Relaxed structures: amorphous SiO2/HfO2 with an oxide layer of 50% Lu and 50% Th

Each slab has the added oxide between SiO2 below and HfO2 above. Learned potentials melted, quenched and relaxed it. DFT then relaxed only its middle, for up to 12 steps.

A slab (Hf24Lu4O110Si24Th4), relaxed in r2SCAN:
166
Lattice="10.5 0 0 0 10.5 0 0 0 30" pbc="T T F"
O 3.967 4.629 5.4
O 3.258 1.998 5.635
O 1.226 3.705 5.691
O 4.621 7.228 5.733
Si 2.859 3.557 5.995
O 6.643 5.344 6.063
Si 5.016 5.669 6.147
O 9.304 4.615 6.443
O 6.356 9.007 6.397
O 9.648 1.973 6.463
O 8.404 7.239 6.501
O 3.869 9.921 6.452
O 8.76 9.915 6.624
Si 10.417 3.417 6.674
Si 4.815 8.59 6.667
Si 8.084 5.656 6.828
Si 3.644 0.997 6.882
Si 7.81 8.662 7.029
Si 8.967 0.831 7.412
O 5.014 1.647 7.47
O 2.965 3.715 7.606
O 4.716 5.544 7.725
O 2.458 1.23 8.024
O 7.546 1.38 7.97
O 0.539 3.223 8.192
O 4.599 8.04 8.196
O 2.336 6.853 8.38
O 8.011 5.58 8.456
Si 6.07 1.26 8.617
Si 2.073 2.758 8.558
Si 3.93 6.607 8.622
O 9.85 0.458 8.706
O 7.625 8.585 8.662
O 5.637 10.237 8.986
O 10.43 6.488 9.18
O 0.984 8.976 9.272
Si 1.227 7.387 9.479
Si 9.009 5.936 9.697
Si 6.705 9.321 9.799
O 5.847 2.248 9.868
Si 0.174 10.197 9.859
O 2.321 2.972 10.133
O 4.179 6.371 10.18
O 1.314 0.638 10.431
O 8.187 6.975 10.598
O 9.39 4.729 10.734
O 7.528 10.415 10.733
O 6.123 8.315 10.899
O 1.586 7.155 11.063
O 9.881 9.58 11.133
Si 1.847 1.88 11.242
Si 5.823 3.007 11.277
O 4.682 4.142 11.336
O 7.19 3.788 11.468
Si 4.541 5.716 11.592
Si 7.184 7.318 11.829
Si 8.541 9.985 11.936
O 3.083 1.411 12.136
O 0.603 2.438 12.091
Si 8.481 4.498 12.058
O 5.812 6.444 12.3
O 5.572 2.049 12.545
O 3.283 5.88 12.619
Si 1.886 6.762 12.601
O 7.911 8.627 12.678
O 8.959 0.792 12.847
O 8.148 5.924 12.82
Si 9.942 2.076 13.178
O 9.109 3.499 13.179
Si 4.193 1.652 13.305
O 0.796 5.885 13.418
O 2.277 8.063 13.54
Lu 4.415 8.642 13.986
O 4.51 0.274 14.088
O 3.555 2.698 14.358
O 0.264 1.933 14.546
Lu 9.324 6.134 14.676
Th 1.762 4.124 14.979
O 5.528 7.293 15.08
O 10.199 7.858 15.365
Hf 1.675 7.972 15.619
O 3.366 9.085 15.713
O 10.258 4.586 15.775
O 2.587 6.171 15.892
O 8.756 10.381 16.445
Th 3.826 0.8 16.504
O 5.588 2.026 16.473
Lu 10.42 1.282 16.591
O 8.384 6.251 16.589
O 1.985 2.759 16.674
O 8.699 2.52 16.843
Th 5.119 6.277 16.869
O 1.031 9.419 16.949
O 5.682 9.988 17.047
Hf 7.177 0.995 17.148
Hf 8.806 4.478 17.479
O 6.487 4.583 17.554
Th 9.155 8.469 17.587
O 3.725 4.734 18.353
O 6.74 7.459 18.424
O 0.158 4.428 18.501
O 0.324 7.161 18.472
O 3.917 7.461 18.54
O 0.66 1.743 18.552
O 3.594 10.076 18.589
O 3.749 2.166 18.653
O 6.963 2.216 18.745
Hf 1.913 3.411 18.8
Hf 5.365 3.506 18.895
Hf 5.418 9.03 18.915
O 7.419 10.129 18.865
Lu 1.782 8.83 19.007
O 10.179 9.724 19.264
O 8.553 5.172 19.436
Hf 0.061 5.968 20.015
O 1.933 4.964 20.195
O 5.518 5.062 20.185
Hf 3.622 6.155 20.159
Hf 7.14 6.423 20.207
Hf 0.221 0.838 20.252
Hf 3.594 0.874 20.27
Hf 7.083 1.015 20.315
O 5.369 10.296 20.457
O 1.966 2.314 20.646
O 1.947 10.259 20.57
O 8.933 1.81 20.698
O 5.398 2.317 20.709
O 8.92 7.344 20.679
O 1.995 7.418 20.652
O 5.405 7.6 20.686
O 0.171 1.041 22.346
O 7.173 1.043 22.349
O 0.174 6.29 22.346
O 3.676 6.291 22.349
O 3.676 1.041 22.35
O 7.169 6.292 22.351
O 0.175 3.566 22.541
O 3.677 3.568 22.541
O 7.17 3.569 22.543
O 0.174 8.818 22.541
O 3.676 8.818 22.542
O 7.172 8.82 22.54
Hf 1.926 2.452 22.829
Hf 5.423 2.451 22.833
Hf 8.923 2.453 22.83
Hf 1.924 7.704 22.828
Hf 5.424 7.701 22.831
Hf 8.923 7.704 22.83
Hf 0.175 5.038 23.929
Hf 3.676 5.038 23.932
Hf 7.173 5.037 23.934
Hf 0.175 10.291 23.93
Hf 3.676 10.287 23.933
Hf 7.175 10.289 23.933
O 1.92 1.084 24.303
O 5.428 1.082 24.309
O 8.926 1.082 24.305
O 1.921 6.332 24.299
O 5.424 6.331 24.307
O 8.926 6.329 24.3
O 1.927 3.89 24.356
O 5.422 3.888 24.364
O 8.923 3.888 24.356
O 1.927 9.142 24.354
O 5.425 9.139 24.36
O 8.923 9.14 24.356

A slab (Hf24Lu4O110Si24Th4), relaxed in r2SCAN:
166
Lattice="10.5 0 0 0 10.5 0 0 0 30" pbc="T T F"
O 2.502 4.258 5.379
O 5.231 5.897 5.601
O 10.445 3.09 5.798
Si 3.899 4.96 6.029
O 7.493 2.953 6.223
O 7.966 6.501 6.258
Si 1.437 3.488 6.392
O 4.702 3.563 6.356
Si 9.06 3.06 6.738
Si 6.396 6.218 6.745
O 0.376 6.528 6.771
O 3.147 6.063 7.001
O 2.119 2.193 7.056
Si 6.14 3.351 7.105
Si 9.309 6.097 7.141
O 9.16 4.525 7.382
O 5.918 7.503 7.601
O 6.425 4.864 7.682
Si 1.668 5.991 7.692
O 9.197 1.808 7.771
O 1.319 4.409 7.752
O 5.834 2.175 8.175
O 5.696 10.062 8.34
O 3.481 0.656 8.421
Si 2.323 1.757 8.609
O 9.209 6.753 8.589
Si 5.029 0.92 8.84
Si 6.169 8.598 8.761
O 7.749 8.847 8.952
O 0.892 1.212 9.13
O 1.892 6.64 9.171
Si 9.854 1.72 9.254
O 2.858 2.831 9.735
Si 8.641 7.742 9.686
O 9.644 3.25 9.803
O 5.396 8.384 10.15
O 9.273 0.635 10.309
O 9.849 8.506 10.412
O 5.223 0.69 10.453
Si 1.744 6.171 10.744
O 7.687 6.91 10.671
O 0.338 5.334 10.975
Si 9.767 4.131 11.145
O 2.894 5.076 11.11
Si 5.056 9.668 11.125
Si 3.1 3.465 11.221
Si 9.876 9.921 11.202
O 3.444 9.536 11.277
O 4.601 3.125 11.746
O 1.841 7.473 11.729
O 0.923 10.022 11.652
O 8.434 4.765 11.865
Si 7.654 6.238 12.134
Si 2.155 9.053 12.067
O 10.017 2.931 12.238
O 2.103 2.831 12.346
O 5.942 9.539 12.43
O 8.915 9.779 12.513
O 6.238 5.948 12.765
O 8.735 7.109 13.022
Si 5.149 2.469 13.124
O 6.743 2.184 13.31
Si 0.783 2.697 13.295
O 4.457 0.988 13.434
Si 9.054 8.582 13.633
O 2.54 9.421 13.645
O 0.51 1.31 14.026
Lu 8.488 3.577 13.983
O 0.466 3.968 14.249
Lu 6.54 10.444 14.18
O 4.665 3.38 14.374
O 10.477 8.634 14.357
Si 3.578 10.45 14.381
Lu 5.513 5.377 14.705
O 7.898 8.897 14.74
O 7.696 5.249 14.932
O 3.3 6.046 15.062
O 4.726 9.615 15.159
O 2.791 0.92 15.402
O 8.738 2.574 15.699
Lu 1.408 5.142 15.772
Th 0.554 10.369 15.806
O 5.892 6.992 16.13
O 6.583 1.199 16.333
Th 8.164 6.961 16.368
Th 4.364 2.341 16.516
Th 3.746 7.555 16.555
O 2.583 3.728 16.762
O 5.699 4.117 16.789
Si 8.048 1.737 16.861
O 9.858 5.342 16.869
O 2.246 9.251 16.874
O 9.639 8.579 17.021
O 9.213 0.594 17.107
O 1.908 6.232 17.602
O 1.209 0.901 18.237
O 7.983 2.8 18.223
O 4.293 0.587 18.496
O 7.624 5.616 18.462
O 4.305 5.829 18.51
Hf 9.391 4.448 18.567
O 7.48 8.323 18.572
O 4.202 3.23 18.703
O 0.705 3.603 18.73
Hf 2.54 4.582 18.696
O 4.228 8.512 18.67
Hf 9.215 9.62 18.683
O 7.492 0.348 18.797
Hf 5.876 4.576 18.763
Hf 2.421 9.89 18.865
O 0.664 8.894 19.054
Hf 5.853 9.83 19.159
O 9.671 6.041 19.849
Hf 0.769 1.953 19.999
O 9.604 0.763 20.076
Hf 7.717 7.037 20.139
Hf 7.783 1.832 20.185
Hf 4.156 1.875 20.216
O 2.362 6.025 20.24
Hf 4.18 7.098 20.191
Hf 0.755 7.292 20.195
O 2.461 0.755 20.436
O 6.122 3.264 20.416
O 5.955 5.993 20.374
O 9.309 3.286 20.526
O 5.849 0.718 20.597
O 2.5 3.3 20.571
O 2.567 8.531 20.619
O 9.263 8.458 20.594
O 5.936 8.488 20.652
O 0.698 2.123 22.257
O 4.196 2.123 22.257
O 7.698 2.126 22.256
O 0.699 7.374 22.259
O 4.197 7.374 22.26
O 7.701 7.375 22.259
O 4.203 4.65 22.453
O 0.704 4.651 22.453
O 7.703 4.652 22.451
O 0.702 9.899 22.453
O 4.202 9.899 22.453
O 7.702 9.9 22.45
Hf 2.452 3.535 22.743
Hf 5.953 3.536 22.74
Hf 9.453 3.537 22.741
Hf 2.451 8.786 22.744
Hf 5.952 8.787 22.742
Hf 9.452 8.787 22.743
Hf 0.702 0.872 23.841
Hf 4.203 0.872 23.841
Hf 7.703 0.873 23.839
Hf 0.704 6.122 23.843
Hf 4.204 6.12 23.843
Hf 7.704 6.121 23.842
O 2.449 2.165 24.216
O 5.95 2.166 24.212
O 9.45 2.166 24.212
O 2.449 7.415 24.218
O 5.95 7.416 24.215
O 9.452 7.416 24.216
O 2.455 4.973 24.268
O 5.955 4.975 24.267
O 9.454 4.975 24.266
O 2.453 10.224 24.267
O 5.954 10.225 24.266
O 9.452 10.225 24.266

A slab (Hf24Lu4O110Si24Th4), relaxed in r2SCAN:
166
Lattice="10.5 0 0 0 10.5 0 0 0 29" pbc="T T F"
O 4.016 4.548 5.141
O 9.2 5.596 5.213
O 5.059 8.904 5.222
O 6.581 5.103 5.347
O 1.372 5.433 5.26
O 3.246 7.139 5.32
O 7.426 7.683 5.386
O 5.934 2.507 5.505
O 7.062 10.428 5.459
O 8.515 2.015 5.608
O 2.529 9.743 5.599
Si 2.9 5.617 5.728
O 0.161 3.307 5.781
Si 5.436 4.038 5.812
Si 7.759 6.128 5.795
O 0.315 0.647 5.911
Si 0.003 4.905 5.934
Si 3.629 8.592 5.892
Si 6.535 8.962 5.888
Si 7.073 1.446 6.038
Si 9.963 1.967 6.31
Si 1.467 10.311 6.684
O 5.168 4.098 7.427
O 2.956 5.472 7.353
O 7.894 6.068 7.406
O 0.84 8.974 7.402
O 10.377 5.223 7.533
O 3.792 8.636 7.528
O 6.391 8.9 7.527
O 7.075 1.338 7.657
O 2.117 0.875 7.757
O 9.82 1.981 7.931
O 5.305 6.587 7.887
O 4.625 1.343 8.236
Si 4.356 5.309 8.152
Si 5.158 8.145 8.269
Si 9.157 5.873 8.386
Si 3.13 1.539 8.812
Si 10.427 8.818 8.776
Si 6.086 1.522 8.902
O 9.659 7.376 8.863
O 9.387 10.115 8.931
O 2.631 3.053 9.014
Si 9.649 1.214 9.343
O 6.359 2.987 9.543
O 8.591 4.829 9.535
O 3.971 5.135 9.71
O 5.317 8.376 9.823
O 6.293 0.373 10.044
O 0.957 8.986 10.034
O 8.667 2.208 10.194
Si 7.73 3.578 10.238
Si 2.747 4.16 10.206
O 3.296 0.942 10.31
O 0.402 1.042 10.405
O 1.346 4.847 10.597
Si 5.906 9.508 10.825
Si 0.697 10.114 11.185
O 3.199 3.489 11.615
O 7.216 4.131 11.659
Si 3.46 0.385 11.792
O 4.559 9.702 11.76
O 6.919 8.896 11.876
O 9.999 9.617 12.109
O 1.988 10.337 12.164
Th 0.994 4.297 12.749
O 4.051 1.34 13.031
Lu 4.676 3.93 13.124
Lu 8.064 5.397 13.208
O 9.312 3.316 13.38
O 10.197 5.808 13.584
O 2.938 5.089 13.709
O 5.858 5.631 13.68
Th 5.743 8.155 13.776
O 7.911 7.486 13.956
Th 9.421 9.131 14.141
O 7.239 1.892 14.428
O 4.033 9.522 14.407
Si 3.816 0.581 14.536
O 9.773 0.888 14.533
Si 8.855 2.223 14.465
O 7.027 9.847 14.903
O 2.445 1.198 15.016
O 1.108 3.785 15.128
O 7.869 5.04 15.299
O 4.627 3.859 15.359
Si 6.635 0.791 15.501
O 5.008 1.119 15.574
O 0.564 8.815 15.561
Hf 2.753 4.906 15.743
Lu 9.93 5.056 15.845
O 5.243 7.186 15.778
Hf 6.024 5.275 15.879
O 9.113 2.788 15.974
O 1.385 6.28 16.093
Th 0.991 1.901 16.5
O 7.07 1.063 17.039
Hf 0.957 7.863 17.237
O 3.845 5.725 17.299
O 2.592 3.577 17.385
O 9.692 6.567 17.402
O 6.437 3.706 17.539
Lu 4.481 2.443 17.577
O 6.608 6.272 17.656
O 2.943 8.537 17.721
O 2.54 0.947 17.838
O 9.9 3.983 17.799
O 6.442 8.823 17.779
O 9.675 8.995 17.773
Hf 4.754 7.531 17.891
Hf 8.324 2.531 17.994
O 10.084 1.351 18.16
Hf 8.128 7.627 18.188
O 1.363 6.354 18.92
O 4.799 0.883 18.975
Hf 2.927 4.971 19.148
Hf 3.021 10.067 19.135
Hf 6.402 10.286 19.199
Hf 6.393 4.966 19.25
Hf 10.161 5.253 19.258
Hf 9.744 10.277 19.287
O 7.998 1.003 19.406
O 4.61 3.686 19.534
O 4.722 6.273 19.495
O 8.254 6.235 19.58
O 1.125 9.393 19.601
O 8.053 3.673 19.674
O 4.699 8.935 19.668
O 1.217 3.913 19.77
O 8.133 8.963 19.758
O 2.913 4.908 21.338
O 6.415 4.909 21.338
O 9.913 4.908 21.337
O 6.414 10.159 21.348
O 2.912 10.16 21.35
O 9.911 10.159 21.353
O 2.913 2.379 21.537
O 6.41 2.38 21.538
O 9.911 2.381 21.539
O 2.913 7.634 21.542
O 6.411 7.633 21.541
O 9.912 7.633 21.543
Hf 1.163 3.494 21.819
Hf 4.662 3.493 21.822
Hf 8.161 3.495 21.82
Hf 1.163 8.747 21.835
Hf 4.663 8.746 21.832
Hf 8.162 8.747 21.833
Hf 2.912 0.91 22.932
Hf 6.412 0.908 22.931
Hf 9.91 0.912 22.933
Hf 2.912 6.155 22.924
Hf 6.411 6.156 22.924
Hf 9.911 6.154 22.924
O 1.162 2.056 23.349
O 1.162 4.859 23.294
O 4.663 4.859 23.295
O 8.165 4.861 23.294
O 1.163 10.114 23.309
O 4.666 10.112 23.306
O 8.16 10.113 23.309
O 4.66 2.054 23.352
O 8.16 2.056 23.35
O 1.162 7.3 23.353
O 4.66 7.3 23.354
O 8.16 7.3 23.353

A slab (Hf24Lu4O110Si24Th4), relaxed in r2SCAN:
166
Lattice="10.5 0 0 0 10.5 0 0 0 30" pbc="T T F"
O 6.726 3.791 5.491
O 4.233 2.712 5.561
O 1.91 1.123 5.95
O 9.252 4.657 5.987
Si 5.255 3.833 6.176
O 4.84 5.424 6.154
O 0.233 6.815 6.304
O 0.331 9.541 6.326
Si 3.357 1.663 6.477
Si 7.985 3.82 6.519
O 4.16 0.255 6.705
O 8.288 2.269 6.837
O 8.543 8.26 6.779
Si 10.364 5.351 6.942
Si 10.164 8.204 6.939
Si 1.011 0.326 7.052
O 1.026 4.237 7.085
O 6.202 9.382 7.178
O 4.175 7.852 7.311
Si 4.406 6.244 7.52
Si 4.647 9.438 7.558
O 10.489 1.35 7.757
O 2.946 2.609 7.758
O 5.408 3.419 7.772
Si 7.622 9.087 7.832
O 7.623 4.59 7.909
O 3.037 5.492 7.911
Si 8.918 1.454 8.075
Si 2.288 4.052 8.086
O 8.337 10.475 8.169
O 1.908 10.267 8.276
O 9.9 5.67 8.474
O 10.433 8.205 8.553
O 5.475 5.844 8.729
Si 6.268 4.406 8.762
O 4.267 9.809 9.099
O 7.386 8.302 9.217
O 8.599 2.178 9.473
Si 10.288 6.881 9.48
Si 2.762 10.167 9.632
O 2.053 3.769 9.67
O 1.205 6.594 10.199
O 2.613 1.083 10.334
O 6.404 4.053 10.298
O 9.315 7.457 10.653
Si 8.1 8.584 10.675
O 2.329 9.003 10.721
Si 2.572 2.656 10.751
Si 8.261 1.379 10.911
O 3.771 6.738 10.925
O 8.411 10.205 10.867
O 4.165 2.866 11.046
Si 2.33 7.365 11.058
O 6.711 1.741 11.336
Si 5.733 3.059 11.428
O 9.347 2.013 11.889
O 1.512 2.817 11.953
O 7.341 8.102 12.019
O 0.803 0.377 12.375
Th 5.456 6.553 12.412
Si 0.318 1.882 12.632
O 1.859 7.413 12.66
O 5.731 3.92 12.764
O 4.728 8.409 13.328
Lu 2.034 9.594 13.305
O 3.57 5.721 13.737
O 0.074 2.287 14.138
Si 2.338 6.665 14.119
Th 8.616 8.738 14.125
O 7.113 10.476 14.322
O 6.135 5.912 14.385
O 0.251 9.152 14.432
Lu 4.667 4.037 14.673
O 1.145 5.814 14.761
O 5.079 1.719 14.876
O 9.085 6.451 14.91
O 2.912 0.119 15.13
O 2.655 7.968 15.053
O 2.919 2.942 15.202
Si 6.586 1.136 15.361
O 7.667 2.284 15.549
Th 5.01 8.891 15.489
O 7.242 8.165 15.643
Si 3.546 1.572 15.692
Si 10.398 6.01 15.784
Lu 9.724 2.376 15.98
Th 7.118 5.96 16.353
Lu 1.266 9.292 16.361
O 10.077 4.556 16.526
O 6.052 0.249 16.637
O 5.496 4.292 16.622
O 10.388 0.45 16.698
O 0.16 7.343 16.738
O 5.153 7.198 16.777
O 3.718 1.435 17.288
O 3.715 9.174 18.162
O 8.92 2.355 18.303
O 8.871 5.893 18.407
O 0.911 2.377 18.498
O 9.019 9.243 18.539
O 1.021 9.265 18.5
Hf 5.056 0.428 18.558
O 6.007 2.294 18.608
Hf 5.057 4.154 18.63
O 3.765 5.793 18.581
O 6.312 5.822 18.573
O 6.203 9.176 18.63
Hf 10.104 0.547 18.732
O 0.935 5.746 18.671
Hf 10.168 4.099 18.793
Hf 4.891 7.526 18.829
Hf 10.171 7.524 18.863
O 3.438 3.731 19.824
O 3.441 0.612 19.915
Hf 7.511 2.3 19.983
Hf 2.354 5.736 20.027
Hf 2.38 9.308 19.985
Hf 2.173 2.228 20.05
Hf 7.622 5.82 20.113
Hf 7.6 9.288 20.054
O 8.658 0.61 20.19
O 8.726 4.043 20.222
O 3.435 7.6 20.272
O 0.903 0.494 20.444
O 6.169 0.517 20.445
O 6.178 4.095 20.45
O 8.74 7.525 20.363
O 0.942 4.012 20.513
O 6.183 7.473 20.517
O 0.953 7.561 20.476
O 2.083 2.286 22.15
O 7.333 2.288 22.149
O 2.079 9.277 22.147
O 7.329 9.282 22.146
O 2.081 5.776 22.151
O 7.332 5.778 22.151
O 4.806 2.278 22.35
O 10.054 2.28 22.344
O 10.053 5.779 22.347
O 4.801 9.274 22.344
O 10.052 9.28 22.338
O 4.803 5.776 22.35
Hf 0.667 0.53 22.629
Hf 5.915 0.526 22.631
Hf 0.67 4.029 22.634
Hf 5.92 4.028 22.637
Hf 0.666 7.529 22.63
Hf 5.915 7.526 22.633
Hf 3.331 2.276 23.737
Hf 8.581 2.278 23.733
Hf 3.329 5.773 23.738
Hf 8.581 5.779 23.736
Hf 3.328 9.272 23.734
Hf 8.58 9.278 23.729
O 2.033 0.53 24.103
O 7.284 0.532 24.103
O 2.036 4.029 24.111
O 7.287 4.031 24.113
O 2.033 7.525 24.106
O 7.285 7.533 24.104
O 4.473 0.521 24.157
O 9.725 0.526 24.154
O 4.479 4.024 24.163
O 9.729 4.027 24.157
O 4.474 7.526 24.161
O 9.726 7.532 24.155

A slab (Hf24Lu4O110Si24Th4), relaxed in r2SCAN:
166
Lattice="10.5 0 0 0 10.5 0 0 0 30" pbc="T T F"
O 2.177 1.953 5.198
O 4.917 3.121 5.46
O 10.025 1.533 5.616
O 7.594 2.522 5.712
O 1.139 9.95 5.718
O 7.888 10.375 5.845
Si 1.027 1.058 5.976
Si 3.613 2.255 5.971
O 4.228 0.771 6.144
O 7.317 7.693 6.242
Si 8.544 1.323 6.26
Si 6.32 3.353 6.297
O 6.665 4.953 6.304
O 0.892 7.412 6.456
O 9.104 5.886 6.577
O 3.289 8.769 6.596
O 0.946 4.78 6.798
Si 1.653 8.799 6.765
Si 7.343 9.203 6.845
Si 7.544 6.204 6.884
Si 0.102 6.146 7.106
Si 4.272 9.977 7.114
O 5.803 9.532 7.236
O 3.107 3.1 7.271
O 1.308 1.248 7.581
O 6.145 2.661 7.775
Si 2.081 4.221 7.806
O 8.712 1.345 7.905
O 8.376 9.32 8.125
O 3.034 5.487 8.161
O 1.35 9.315 8.306
O 3.615 0.023 8.499
O 7.179 6.339 8.463
Si 2.012 0.276 8.693
O 10.498 6.438 8.686
Si 8.544 0.18 9.029
O 5.434 4.589 9.137
O 1.233 4.125 9.248
Si 5.93 3.053 9.322
Si 6.089 5.997 9.582
Si 3.397 5.865 9.745
O 4.715 6.861 9.761
O 9.897 0.118 9.887
Si 0.736 5.606 9.854
O 7.33 0.309 10.084
O 1.812 0.828 10.198
O 4.865 2.22 10.172
O 7.316 3.258 10.236
O 2.001 6.546 10.28
O 3.503 4.661 10.844
Si 0.383 0.673 11.008
O 6.887 5.776 10.987
O 10.255 5.361 11.102
Si 7.122 4.255 11.504
O 8.27 8.752 11.593
Si 7.462 10.131 11.585
O 0.077 2.1 11.657
Th 3.581 2.78 11.872
O 5.905 9.902 12.053
O 0.539 10.056 12.228
O 3.43 0.361 12.405
O 5.906 3.752 12.43
O 8.336 0.627 12.56
O 8.387 4.342 12.598
Si 9.796 5.255 12.629
Si 4.74 10.181 13.086
Lu 9.37 8.793 13.346
O 9.794 6.636 13.44
O 0.241 4.315 13.581
Th 9.627 2.098 13.682
O 3.825 8.871 13.668
Hf 1.912 10.178 13.751
O 1.79 1.674 13.869
O 3.176 6.248 13.859
O 3.972 3.338 14.045
O 5.132 0.651 14.306
O 7.535 9.156 14.335
O 5.612 7.199 14.5
Si 4.017 7.456 14.519
O 7.458 2.21 14.714
Th 6.161 4.098 14.749
O 1.134 8.287 14.747
O 10.283 0.022 14.814
Th 1.345 5.871 15.016
Si 6.674 8.236 15.323
Hf 3.217 2.04 15.439
O 2.706 0.06 15.635
Hf 6.567 0.684 15.858
O 1.907 3.382 16.041
O 7.571 7.135 16.048
O 3.405 7.55 16.03
O 5.215 2.498 16.108
O 5.836 9.309 16.209
Si 9.786 0.437 16.347
O 9.693 2.066 16.254
O 8.007 4.463 16.322
O 8.313 10.412 16.619
Lu 1.793 9.028 16.69
O 5.352 5.087 16.769
O 1.724 5.633 17.174
O 0.353 0.005 17.494
Hf 8.636 3.112 17.732
Hf 7.231 6.055 17.66
O 6.714 1.611 17.802
O 3.406 1.976 17.799
Hf 5.255 3.378 18.005
Hf 1.834 3.731 18
Lu 3.704 6.479 17.983
O 10.366 3.712 18.354
O 2.183 7.967 18.448
O 8.79 6.887 18.509
O 5.684 7.242 18.482
O 7.058 4.183 18.652
O 3.639 4.457 18.685
O 8.753 1.753 19.456
Lu 0.242 0.843 19.662
Hf 6.921 0.822 19.717
Hf 3.563 1.148 19.69
O 5.04 10.178 19.75
O 5.333 2.385 19.912
O 1.869 2.496 19.863
O 7.441 9.38 20.03
O 2.219 10.245 19.971
O 10.363 9.312 20.15
Hf 8.931 7.877 20.169
Hf 5.592 8.184 20.23
Hf 1.692 8.281 20.307
O 3.692 7.163 20.478
O 0.221 6.795 20.588
O 7.121 6.817 20.64
O 7.172 4.113 21.535
O 0.128 4.168 21.494
O 3.65 4.211 21.501
O 7.148 1.555 21.645
O 0.069 1.648 21.7
O 3.617 1.664 21.698
Hf 1.883 3.211 21.894
Hf 5.387 3.223 21.922
Hf 8.922 3.204 21.976
O 1.888 7.631 22.303
O 5.39 7.631 22.298
O 8.902 7.627 22.302
Hf 0.16 6.094 22.502
Hf 3.66 6.097 22.5
Hf 7.165 6.095 22.5
O 1.909 5.108 22.999
O 5.41 5.111 22.997
O 8.909 5.104 23.008
O 1.893 10.202 22.98
O 5.399 10.203 22.968
O 8.893 10.198 22.983
Hf 0.139 0.8 23.527
Hf 3.64 0.803 23.517
Hf 7.141 0.802 23.529
O 1.899 2.138 23.682
O 5.397 2.138 23.684
O 8.9 2.134 23.7
Hf 1.896 8.534 24.109
Hf 5.397 8.539 24.104
Hf 8.899 8.53 24.11
O 0.15 7.279 24.247
O 3.649 7.283 24.241
O 7.15 7.285 24.238
O 0.145 9.72 24.829
O 3.652 9.725 24.82
O 7.139 9.723 24.829
